Relaxed surfaces of ZnAu7 (I4/mmm)

Miller indices refer to the conventional cell with roughly a = 4.1 Å, c = 16.4 Å. A slab's termination, or an adsorbate's site, needn't be the most stable one. Unless it was free, the lattice is the bulk crystal's, which may come from another functional.

A (114) slab (35 Au and 5 Zn atoms), relaxed in r2SCAN:
40
Lattice="5.7521 0 0 2.876 10.0759 0 0 0 23.7481" pbc="T T F"
Au 2.876 0.02 7.086
Au 1.42 2.501 7.129
Au 4.332 2.5 7.13
Au 5.753 5.058 7.128
Zn 5.753 0.038 7.225
Au 2.876 5.079 7.181
Au 4.325 7.661 7.157
Au 7.18 7.661 7.157
Au 1.448 0.823 9.502
Au 4.309 0.822 9.501
Au 2.878 3.371 9.535
Au 5.753 3.436 9.549
Au 2.877 8.44 9.538
Zn 5.754 8.456 9.477
Au 4.313 5.995 9.563
Au 7.196 5.992 9.565
Au 7.183 9.249 11.842
Au 4.322 9.25 11.842
Au 5.752 1.726 11.853
Au 2.876 1.783 11.895
Au 1.43 4.334 11.907
Au 4.321 4.335 11.906
Zn 2.876 6.792 11.874
Au 5.752 6.792 11.874
Au 2.875 0.073 14.199
Au 5.75 0.137 14.213
Au 1.428 2.685 14.246
Au 4.319 2.686 14.247
Au 2.875 5.145 14.21
Au 4.308 7.592 14.183
Au 7.191 7.589 14.185
Zn 5.75 5.128 14.271
Zn 2.875 3.471 16.523
Au 1.456 1.007 16.619
Au 4.296 1.008 16.618
Au 4.324 5.923 16.591
Au 7.18 5.924 16.591
Au 2.876 8.505 16.567
Au 5.752 8.526 16.62
Au 5.752 3.489 16.662

A (116) slab (42 Au and 6 Zn atoms), relaxed in r2SCAN with the first 19 atoms held:
48
Lattice="5.7521 0 0 0 11.9533 0 0 0 25.6519" pbc="T T F"
Au 1.438 1.917 10.58
Au 4.314 1.917 10.58
Au 0 4.399 11.091
Au 2.876 4.474 11.169
Au 1.438 6.956 11.68
Au 4.314 6.956 11.68
Au 0 9.375 12.125
Zn 2.876 9.375 12.125
Au 1.438 11.794 12.571
Au 4.314 11.794 12.571
Au 2.876 2.323 13.081
Au 0 2.398 13.16
Au 1.438 4.88 13.67
Au 4.314 4.88 13.67
Zn 0 7.299 14.116
Au 2.876 7.299 14.116
Au 1.438 9.718 14.561
Au 4.314 9.718 14.561
Au 0 0.247 15.072
Au 0 8.972 7.345
Au 2.876 8.992 7.355
Au 1.437 11.435 7.663
Au 4.315 11.435 7.663
Au 0 1.791 8.01
Zn 2.876 1.754 8.161
Au 1.47 4.076 8.556
Au 4.282 4.076 8.556
Au 2.876 6.512 8.906
Au 0 6.517 8.984
Au 1.443 8.987 9.758
Au 4.309 8.987 9.758
Zn 0 11.499 10.119
Au 2.876 11.427 10.162
Au 2.876 0.322 15.099
Au 1.443 2.828 15.661
Au 4.309 2.828 15.661
Zn 2.876 5.331 16.042
Au 0 5.426 15.977
Au 1.463 7.673 16.796
Au 4.289 7.673 16.796
Au 2.876 10.106 17.124
Au 0 10.077 17.169
Au 1.405 0.529 17.651
Au 4.347 0.529 17.651
Zn 0 2.813 18.075
Au 2.876 2.748 18.294
Au 1.454 5.093 18.299
Au 4.298 5.093 18.299

A (112) slab (56 Au and 8 Zn atoms), relaxed in r2SCAN:
64
Lattice="5.7521 0 0 0 17.5166 0 0 0 25.0862" pbc="T T F"
Au 1.4 14.709 7.438
Au 4.352 14.709 7.438
Au 2.876 16.961 7.525
Zn 0 16.909 7.63
Au 0 3.712 8.004
Au 2.876 3.673 7.964
Au 1.454 6.071 7.968
Au 4.298 6.071 7.968
Au 0 12.553 8.475
Au 2.876 12.564 8.451
Zn 2.876 8.095 8.696
Au 1.41 1.387 8.809
Au 4.342 1.387 8.809
Au 1.455 10.221 9.086
Au 4.297 10.221 9.086
Au 0 7.887 9.612
Zn 2.876 16.923 10.133
Au 0 16.746 10.299
Au 1.434 14.309 10.396
Au 4.318 14.309 10.396
Au 1.405 5.619 10.732
Au 4.347 5.619 10.732
Au 0 3.044 10.801
Au 2.876 3.118 10.761
Au 0 11.719 11.207
Au 2.876 11.812 11.239
Au 1.443 9.222 11.816
Au 4.309 9.222 11.816
Au 1.473 0.9 11.995
Au 4.279 0.9 11.995
Au 2.876 15.61 12.4
Zn 0 7.099 12.507
Zn 0 15.398 12.58
Au 2.876 6.887 12.686
Au 1.473 4.08 13.091
Au 4.279 4.08 13.091
Au 1.443 13.276 13.27
Au 4.309 13.276 13.27
Au 2.876 10.685 13.847
Au 0 10.779 13.879
Au 0 1.937 14.285
Au 2.876 1.863 14.325
Au 1.405 16.879 14.354
Au 4.347 16.879 14.354
Au 1.434 8.189 14.69
Au 4.318 8.189 14.69
Au 0 5.751 14.787
Zn 2.876 5.574 14.953
Au 0 14.61 15.474
Au 1.455 12.277 16.001
Au 4.297 12.277 16.001
Au 1.41 3.594 16.277
Au 4.342 3.594 16.277
Zn 2.876 14.402 16.39
Au 0 9.944 16.611
Au 2.876 9.933 16.635
Au 0 1.269 17.082
Au 2.876 1.308 17.122
Au 1.454 16.426 17.118
Au 4.298 16.426 17.118
Zn 0 5.589 17.456
Au 2.876 5.537 17.561
Au 1.4 7.788 17.648
Au 4.352 7.788 17.648

A (001) slab (14 Au and 2 Zn atoms), relaxed in r2SCAN with the first 8 atoms held:
16
Lattice="4.0673 0 0 0 4.0673 0 0 0 28.6789" pbc="T T F"
Au 2.034 0 11.101
Au 0 2.034 11.101
Au 2.034 2.034 13.188
Au 0 0 13.296
Au 2.034 0 15.383
Au 0 2.034 15.383
Au 0 0 17.378
Zn 2.034 2.034 17.378
Au 2.034 0 7.168
Au 0 2.034 7.168
Zn 0 0 9.09
Au 2.034 2.034 9.112
Au 2.034 0 19.366
Au 0 2.034 19.366
Au 0 0 21.448
Au 2.034 2.034 21.508
